Relaxed surfaces of IrIn6Ga17O36 (P1)

Miller indices refer to the conventional cell with roughly a = 7.9 Å, b = 9.0 Å, c = 10.7 Å, alpha = 73.2°, beta = 108.1°, gamma = 97.5°. A slab's termination, or an adsorbate's site, needn't be the most stable one. Unless it was free, the lattice is the bulk crystal's, which may come from another functional.

A (-111) slab (34 Ga, 12 In, 2 Ir and 72 O atoms), relaxed in r2SCAN with the first 48 atoms held:
120
Lattice="11.1481 0 0 4.9006 10.0111 0 0 0 24.8656" pbc="T T F"
Ga 10.942 3.263 10.401
Ga 5.139 6.602 10.406
Ga 10.485 9.952 10.4
Ga 8.325 1.644 10.492
Ga 2.524 4.96 10.478
Ga 7.875 8.304 10.504
O 4.662 1.228 11.319
Ga 2.761 1.593 11.254
O 7.544 3.074 11.321
In 5.439 3.186 11.259
O 10.001 4.542 11.32
Ga 8.101 4.919 11.257
O 12.86 6.364 11.321
In 10.768 6.506 11.258
Ir 13.422 8.322 11.302
O 7.113 9.755 11.319
In 5.011 9.869 11.261
O 11.869 1.981 11.398
O 6.063 5.306 11.389
O 4.276 7.901 11.372
O 11.354 8.644 11.415
O 9.11 0.31 11.545
O 3.271 3.585 11.504
O 8.616 6.916 11.509
O 2.691 1.784 13.32
O 8.032 5.117 13.322
O 11.047 0.061 13.449
O 5.242 3.391 13.436
O 10.586 6.728 13.444
O 13.378 8.462 13.357
O 7.097 0.814 13.513
O 9.569 2.308 13.538
O 12.443 4.142 13.52
O 3.755 5.623 13.503
O 6.644 7.472 13.49
O 9.105 8.967 13.495
Ga 9.003 0.475 13.6
In 11.674 2.18 13.581
Ga 3.198 3.779 13.571
In 5.862 5.518 13.565
Ga 8.546 7.12 13.574
In 11.2 8.867 13.594
Ga 3.438 0.398 14.328
Ga 8.78 3.749 14.344
Ga 14.134 7.054 14.339
Ga 6.164 2.104 14.428
Ga 11.512 5.439 14.425
Ga 5.707 8.754 14.412
O 9.085 0.532 7.239
O 3.287 3.872 7.239
O 8.631 7.208 7.234
O 4.83 0.961 7.304
O 11.595 2.102 7.27
O 7.724 2.779 7.292
O 10.17 4.296 7.286
O 5.796 5.441 7.279
O 13.073 6.112 7.266
O 4.384 7.637 7.279
O 11.144 8.775 7.278
O 7.279 9.46 7.289
In 6.965 0.778 7.449
In 12.309 4.118 7.433
In 6.514 7.46 7.448
Ga 3.852 5.746 7.55
Ga 9.651 2.404 7.551
Ga 9.202 9.078 7.558
Ga 4.047 2.43 8.147
Ga 9.39 5.761 8.141
Ga 14.755 9.099 8.142
Ga 1.416 0.782 8.172
Ga 6.762 4.116 8.173
Ga 12.106 7.436 8.163
O 5.431 3.213 9.106
O 10.771 6.547 9.097
O 4.982 9.893 9.103
O 2.693 1.688 9.221
O 8.04 5.021 9.22
O 13.41 8.314 9.186
O 9.682 2.327 9.45
O 12.309 4.138 9.547
O 3.879 5.673 9.453
O 9.228 9.002 9.458
O 6.979 0.793 9.567
O 6.514 7.487 9.563
O 4.81 1.194 15.263
O 10.146 4.557 15.277
O 4.351 7.864 15.264
O 7.434 3.028 15.375
O 12.778 6.362 15.376
O 6.974 9.7 15.412
O 9.055 0.324 15.597
O 3.279 3.673 15.583
O 8.607 7.018 15.609
O 11.688 2.126 15.732
O 5.886 5.452 15.706
O 11.245 8.796 15.724
Ga 10.342 1.223 16.637
Ga 4.557 4.557 16.644
Ga 9.916 7.887 16.649
Ga 1.933 2.925 16.659
Ga 7.268 6.228 16.667
Ga 12.622 9.582 16.686
Ga 7.482 2.943 17.273
Ga 12.798 6.258 17.274
In 4.856 1.242 17.382
In 10.162 4.545 17.389
In 4.311 7.856 17.383
Ir 7.024 9.584 17.401
O 6.976 1.051 17.538
O 9.397 2.557 17.538
O 5.548 3.258 17.547
O 12.289 4.372 17.531
O 3.568 5.864 17.536
O 4.978 9.874 17.541
O 2.757 1.538 17.574
O 8.045 4.807 17.588
O 10.864 6.561 17.553
O 6.432 7.625 17.566
O 13.351 8.127 17.597
O 9.042 9.244 17.573
